Relaxed structures from a DFT study of an O vacancy near the interface of SiO2 on Si(001)

They can include metastable forms and reference structures, such as a clean host or a free molecule. Learned potentials proposed many of the starting structures, and made any amorphous part.

A periodic cell (H12O171Si332), relaxed in HSE06:
515
Lattice="12.1738 12.1738 0 -12.1738 12.1738 0 -0.3008 0.1299 29.8115" pbc="T T T"
O 0.951 8.344 0.025
O 0.96 20.501 0.042
O 5.972 6.082 0.128
Si -2.816 11.261 0.13
Si 9.374 11.267 0.138
O 5.98 18.26 0.141
O -8.361 13.548 0.257
O 3.828 13.551 0.265
Si 2.443 8.987 0.391
Si 2.455 21.121 0.429
O -1.747 10.122 0.519
O -1.738 22.293 0.519
Si 4.478 5.567 0.644
Si -9.913 13.097 0.58
Si 2.275 13.103 0.587
Si -4.708 6.627 0.707
Si -0.458 7.692 0.652
Si -5.054 10.57 0.661
Si 7.131 10.575 0.658
Si -6.883 14.09 0.725
Si 5.304 14.093 0.734
Si 4.49 17.741 0.658
Si -4.715 18.798 0.696
Si -0.458 19.857 0.661
Si -0.263 3.915 0.775
Si -0.27 16.088 0.773
Si -2.607 3.3 0.939
Si -2.617 15.473 0.925
O -2.321 12.512 1.007
O 9.869 12.507 1.028
Si -9.849 10.979 1.709
Si 2.325 10.989 1.714
Si 3.518 7.367 1.81
Si 3.519 19.519 1.85
Si 1.119 2.438 1.984
Si -0.071 5.885 2.004
Si -4.967 8.597 1.963
Si 7.209 8.597 1.955
Si -1.265 9.443 1.95
Si -6.059 12.254 1.955
Si 6.124 12.253 1.958
Si 1.121 14.617 1.981
Si -0.075 18.051 2.013
Si -1.262 21.613 1.953
Si -3.756 4.98 2.071
Si -7.356 15.92 2.076
Si 4.825 15.919 2.087
Si -3.761 17.153 2.064
Si -2.517 13.577 2.234
Si 9.663 13.578 2.248
Si 5.322 8.018 3.246
Si 0.52 10.42 3.191
Si -7.998 11.56 3.169
Si 4.181 11.561 3.17
Si 0.522 22.589 3.192
Si 2.926 3.149 3.334
Si 1.774 6.658 3.262
Si -6.847 8.015 3.263
Si 2.926 15.324 3.337
Si 1.767 18.818 3.282
Si -1.918 5.566 3.411
Si -3.131 9.099 3.356
Si 9.042 9.097 3.353
Si -5.536 16.464 3.423
Si 6.644 16.465 3.432
Si -1.927 17.736 3.411
Si -0.588 1.783 3.473
Si -4.367 12.865 3.457
Si 7.811 12.865 3.463
Si -0.592 13.956 3.463
Si 5.99 6.187 4.647
Si 1.133 8.553 4.559
Si -7.419 9.808 4.65
Si 4.757 9.805 4.646
Si -8.624 13.4 4.575
Si 3.551 13.4 4.576
Si 1.132 20.724 4.565
Si -1.292 3.684 4.707
Si 2.37 4.932 4.728
Si -6.179 6.185 4.66
Si -3.729 10.966 4.69
Si 8.447 10.963 4.691
Si -0.047 12.114 4.741
Si -1.296 15.854 4.704
Si 2.369 17.097 4.743
Si -0.044 24.284 4.744
Si -2.516 7.351 4.782
Si -4.968 14.663 4.801
Si 7.208 14.662 4.807
Si -2.518 19.524 4.781
Si 4.205 5.536 6.047
Si -0.643 7.976 6.034
Si 2.935 9.159 5.987
Si -5.576 10.371 6.027
Si 6.598 10.37 6.026
Si -10.388 12.788 6.029
Si 1.784 12.788 6.028
Si -6.839 14.012 6.03
Si 5.335 14.012 6.033
Si -0.646 20.149 6.035
Si 2.935 21.332 5.991
Si -3.103 3.079 6.09
Si 0.528 4.314 6.052
Si -4.369 6.74 6.074
Si -1.91 11.56 6.062
Si 10.266 11.558 6.063
Si -3.107 15.252 6.088
Si 0.522 16.482 6.057
Si 4.206 17.708 6.055
Si -4.375 18.915 6.067
Si 1.149 2.462 7.371
Si -3.739 4.907 7.422
Si -0.067 6.139 7.398
Si 3.572 7.357 7.387
Si -4.965 8.563 7.42
Si 7.207 8.562 7.419
Si -1.289 9.76 7.428
Si -9.811 10.97 7.39
Si 2.362 10.97 7.388
Si -6.185 12.2 7.386
Si 5.99 12.199 7.386
Si -2.502 13.408 7.404
Si 9.674 13.408 7.405
Si 1.146 14.632 7.374
Si -7.394 15.855 7.385
Si 4.781 15.854 7.391
Si -3.743 17.083 7.418
Si -0.07 18.312 7.399
Si 3.573 19.531 7.392
Si -1.29 21.933 7.431
Si -0.673 1.863 8.745
Si -4.347 12.815 8.737
Si 7.828 12.816 8.737
Si -0.676 14.035 8.745
Si -9.212 15.255 8.742
Si 2.96 15.255 8.743
Si -1.896 5.524 8.753
Si 1.758 6.727 8.752
Si -6.779 7.94 8.778
Si 5.392 7.94 8.773
Si -3.126 9.146 8.777
Si 0.536 10.398 8.763
Si -7.997 11.577 8.752
Si 4.176 11.577 8.751
Si -5.57 16.449 8.758
Si 6.606 16.448 8.763
Si -1.9 17.7 8.752
Si 1.757 18.902 8.753
Si -3.127 21.32 8.777
Si 0.536 22.573 8.763
Si -1.269 3.695 10.107
Si 2.377 4.899 10.112
Si -2.531 7.306 10.136
Si 1.127 8.55 10.092
Si -7.384 9.771 10.118
Si 4.789 9.769 10.115
Si -3.733 11 10.098
Si 8.441 11.001 10.1
Si -12.242 12.233 10.116
Si -0.071 12.232 10.116
Si -8.608 13.423 10.092
Si 3.566 13.423 10.092
Si -4.937 14.636 10.111
Si 7.24 14.635 10.115
Si -1.273 15.87 10.104
Si 2.377 17.075 10.111
Si -6.183 18.267 10.131
Si 5.995 18.267 10.136
Si -2.532 19.482 10.137
Si 1.128 20.727 10.093
Si 2.952 9.138 11.438
Si -6.777 14.021 11.443
Si 5.397 14.022 11.442
Si 2.953 21.317 11.44
Si -3.103 3.103 11.464
Si 0.575 4.274 11.471
Si 4.175 5.494 11.516
Si -4.349 6.674 11.509
Si -0.69 7.926 11.454
Si -5.557 10.398 11.457
Si 6.615 10.399 11.455
Si -1.911 11.628 11.451
Si 10.266 11.63 11.451
Si -10.423 12.839 11.481
Si 1.75 12.838 11.477
Si -3.107 15.278 11.46
Si 0.572 16.45 11.466
Si 4.174 17.67 11.516
Si -4.355 18.85 11.504
Si -0.69 20.106 11.455
Si -0.028 6.1 12.802
Si 3.537 7.347 12.844
Si -4.979 8.548 12.776
Si 7.193 8.55 12.775
Si -1.335 9.768 12.757
Si -9.837 10.966 12.765
Si 2.336 10.962 12.757
Si -6.168 12.226 12.821
Si 6.004 12.226 12.819
Si -2.49 13.473 12.813
Si 9.691 13.472 12.817
Si -7.362 15.811 12.845
Si 4.811 15.814 12.843
Si -0.029 18.277 12.797
Si 3.538 19.524 12.843
Si -1.331 21.948 12.763
Si 1.194 2.484 12.892
Si -3.715 4.86 12.919
Si 1.191 14.659 12.884
Si -3.725 17.035 12.911
Si 5.381 7.978 14.149
Si -3.177 9.199 14.102
Si 8.996 9.201 14.102
Si 0.506 10.323 14.078
Si -8.023 11.557 14.118
Si 4.147 11.554 14.112
Si 7.838 12.923 14.148
Si 0.508 22.505 14.091
Si -0.668 1.899 14.211
Si -1.801 5.501 14.187
Si 1.743 6.694 14.236
Si -6.793 7.978 14.15
Si -4.338 12.924 14.154
Si -0.673 14.074 14.199
Si -1.813 17.683 14.17
Si 1.741 18.874 14.232
Si -9.114 15.187 14.285
Si 3.054 15.188 14.279
Si -5.59 16.391 14.274
Si 6.584 16.398 14.27
Si -2.447 7.402 15.413
Si -3.793 11.065 15.42
Si 8.383 11.067 15.419
Si -0.093 12.151 15.405
Si -2.449 19.576 15.41
Si -0.083 24.333 15.429
Si -6.19 6.164 15.476
Si 1.061 8.541 15.543
Si -7.392 9.784 15.526
Si 4.782 9.785 15.524
Si -6.188 18.336 15.471
Si 1.058 20.717 15.546
Si -1.226 3.702 15.645
Si 2.512 4.897 15.592
Si -8.563 13.274 15.62
Si 3.6 13.272 15.609
Si -1.246 15.885 15.619
Si 2.506 17.075 15.584
Si -5.018 14.561 15.748
Si 7.161 14.566 15.731
Si -4.221 6.594 16.632
Si -4.222 18.764 16.628
Si 6.451 10.924 16.75
Si -1.882 11.429 16.709
Si 10.29 11.432 16.713
Si -9.33 9.348 16.799
Si 2.844 9.35 16.797
Si -5.725 10.926 16.75
Si -10.367 12.278 16.806
Si 1.786 12.27 16.788
Si -3.275 3.556 16.874
Si 0.72 4.301 16.943
Si -0.915 8.454 16.863
Si -3.276 15.73 16.877
Si 0.686 16.499 16.903
Si -0.92 20.627 16.864
Si 4.319 5.574 16.997
Si -6.626 13.211 17.005
Si 5.553 13.213 16.968
Si 4.311 17.744 16.995
O -3.87 5.066 17.1
O -3.869 17.241 17.108
O -1.424 9.949 17.232
O -1.429 22.123 17.231
O -9.836 10.813 17.301
O 2.33 10.815 17.296
O 0.396 5.742 17.62
O 0.383 17.935 17.602
H -7.372 16.52 17.696
H 4.795 16.514 17.69
O -4.313 7.629 17.889
H -2.127 12.308 17.881
H 10.038 12.304 17.89
O -4.322 19.802 17.88
O 3.093 8.419 18.135
O -5.285 10.155 18.143
O 6.887 10.154 18.146
O 1.073 15.51 18.14
O 3.088 20.588 18.135
O 1.159 3.34 18.192
O -10.819 12.941 18.219
O 1.281 12.931 18.186
O -2.955 3.108 18.417
O -0.827 7.827 18.366
O -2.94 15.28 18.417
O -0.842 20.005 18.37
Si 4.161 7.297 18.635
Si 4.159 19.469 18.633
Si -0.478 6.334 18.836
Si -5.137 8.678 18.788
Si 7.04 8.676 18.79
Si -0.478 18.514 18.835
O -6.621 8.064 18.933
O 5.553 8.067 18.949
O -1.824 5.473 18.993
Si 1.616 14.268 19.008
O -1.815 17.641 19.005
Si 1.667 2.088 19.076
Si 4.623 13.493 19.166
O 3.227 14.358 19.187
Si -7.503 13.459 19.252
O -8.896 14.344 19.328
Si -2.503 4.139 19.591
Si -2.503 16.31 19.597
O 4.318 11.993 19.744
O -7.852 11.969 19.827
O 3.731 6.71 20.109
O 3.74 18.893 20.115
O 0.393 6.333 20.173
O -4.344 8.834 20.181
O 7.851 8.816 20.175
O -6.38 14.118 20.225
O 5.633 14.256 20.175
O 0.403 18.516 20.166
O 0.809 1.969 20.447
O -1.383 3.399 20.45
O 0.831 14.185 20.419
O -3.776 16.771 20.449
O -3.76 4.597 20.466
H 2.13 10.95 20.509
O -1.402 15.571 20.48
H -10.064 11.034 20.652
O -6.089 17.9 20.807
O 6.084 17.874 20.794
Si 3.443 11.375 20.987
H 2.393 7.942 21.077
O -3.411 11.128 21.145
O 8.765 11.107 21.143
Si -8.718 11.386 21.093
O -1.502 13.008 21.058
O 10.581 13.047 21.124
O 7.967 13.577 21.117
Si -0.599 14.358 21.143
H 2.418 20.108 21.067
Si -0.627 2.184 21.162
Si 4.706 6.353 21.375
O -4.039 13.623 21.43
Si 4.724 18.529 21.372
Si -4.911 4.883 21.535
Si -4.06 9.694 21.518
Si 8.123 9.673 21.518
Si 6.52 14.157 21.521
Si -4.909 17.074 21.533
Si -5.55 14.143 21.62
Si 0.53 19.143 21.643
Si 0.52 6.946 21.655
O 1.702 8.038 21.737
O -7.997 10.085 21.723
O 4.195 10.118 21.67
Si -2.893 12.527 21.747
Si 9.119 12.585 21.662
O 1.722 20.223 21.719
O -0.848 19.872 22.036
O -0.865 7.658 22.054
O 3.279 12.551 22.091
O -5.481 15.679 22.114
O 6.704 15.651 22.108
O -7.084 7.697 22.18
O 5.034 7.703 22.189
O -8.792 12.54 22.23
O 3.997 5.229 22.289
O -5.467 9.845 22.287
O 6.706 9.816 22.266
O 4.003 17.428 22.3
O -3.026 8.977 22.504
O -3.028 21.143 22.528
O 0.764 5.679 22.627
Si -6.936 9.252 22.591
Si 5.223 9.264 22.564
O 5.777 13.236 22.639
O 0.758 17.885 22.631
O -0.408 2.636 22.697
O -6.297 13.249 22.748
O -0.379 14.776 22.692
O -4.418 5.782 22.788
O -4.391 17.969 22.778
Si 4.227 13.318 23.144
O 3.833 14.877 23.108
O -2.212 4.55 23.203
Si -1.816 8.215 23.215
O -8.272 14.868 23.219
O -2.227 16.668 23.21
Si -1.798 20.388 23.219
O -2.631 12.405 23.341
O 9.049 12.672 23.277
Si -7.837 13.32 23.264
Si 3.854 16.414 23.549
Si 3.873 4.255 23.575
Si -1.176 3.487 23.836
Si -1.154 15.636 23.827
Si -3.228 5.616 23.869
Si -3.211 17.773 23.866
O -2.449 7.007 24.092
O -2.401 19.149 24.077
Si 1.056 5.303 24.159
O -0.949 9.152 24.215
O -7.176 9.397 24.192
O 4.982 9.442 24.158
Si 1.06 17.496 24.158
O -0.934 21.312 24.235
O 2.454 4.537 24.274
O 2.447 16.711 24.262
O 11.305 12.408 24.489
O 4.021 12.625 24.596
Si 9.851 13.092 24.603
O -2.079 2.505 24.74
O -0.085 4.291 24.711
O -7.952 12.63 24.728
Si -2.075 12.99 24.748
O -1.994 14.609 24.734
O -0.085 16.479 24.694
O 5.016 16.666 24.654
O -7.139 16.762 24.655
O 1.408 12.187 24.892
O 1.072 6.657 25.019
O -10.488 11.975 25.011
O 1.112 18.838 25.035
O 4.775 19.201 25.145
O 4.747 7.113 25.218
O -3.772 5.09 25.286
O -3.772 17.268 25.285
Si -6.766 8.478 25.464
Si 5.385 8.575 25.467
O -5.147 8.473 25.647
Si -11.965 12.14 25.646
Si -0.045 12.296 25.643
O 7.005 8.535 25.653
Si 2.84 12.329 25.664
Si -1.049 9.377 25.824
Si -9.103 12.27 25.805
Si 4.922 17.757 25.847
Si -1.029 21.534 25.844
Si 4.924 5.652 25.87
O -3.146 12.606 25.889
O 9.064 12.616 25.907
O -2.635 9.383 26.102
O -2.618 21.576 26.113
O -0.364 10.792 26.243
O -0.279 22.905 26.314
Si 1.078 7.357 26.469
O 2.24 8.471 26.497
Si 1.098 19.548 26.481
O 2.224 20.708 26.51
O 0.303 1.291 26.613
O -0.328 8.158 26.628
Si -4.14 9.257 26.649
O 3.022 11.017 26.586
O -0.335 20.294 26.639
Si 8.046 9.275 26.654
O 0.186 13.549 26.702
O 2.783 13.591 26.683
O -5.898 17.927 26.732
O 6.263 17.883 26.724
Si -4.431 5.07 26.753
O 3.669 5.224 26.774
O 4.74 9.15 26.84
O -4.741 10.75 26.837
O -8.872 11.001 26.77
O -9.281 13.559 26.774
Si -4.434 17.251 26.752
O 3.665 17.373 26.766
O -7.395 8.954 26.88
O 7.46 10.77 26.857
Si 3.21 9.543 27.204
Si -3.907 12.091 27.194
Si 8.294 12.107 27.21
O -4.738 15.74 27.214
O 7.465 15.731 27.221
Si -8.878 9.47 27.272
Si -10.631 14.093 27.496
Si 1.492 14.124 27.508
O 1.738 3.54 27.642
O 1.355 6.183 27.569
O 1.391 18.388 27.59
O 1.723 15.737 27.682
Si 2.463 5.001 27.815
O -3.473 5.899 27.766
O -4.892 13.219 27.777
O 7.298 13.224 27.789
Si 2.474 17.184 27.829
O -3.462 18.062 27.767
O -4.033 8.484 28.062
O -4.025 20.649 28.051
O -2.865 11.713 28.371
O 9.339 11.736 28.384
Si -4.892 14.696 28.427
Si 7.297 14.699 28.44
Si -3.452 7.162 28.812
O 2.933 9.476 28.803
Si -3.448 19.329 28.809
O -9.175 9.365 28.861
O -10.91 13.391 28.928
O 1.287 13.387 28.934
H -0.172 4.27 29.174
H -6.149 10.482 29.236
H 6.037 10.493 29.232
H -0.179 16.458 29.175
O 3.148 5.183 29.275
O -1.924 7.433 29.345
O -6.283 14.765 29.268
O 5.904 14.773 29.277
O 3.171 17.365 29.281
O -3.624 15.003 29.373
O 8.563 15 29.387
O -1.924 19.601 29.353
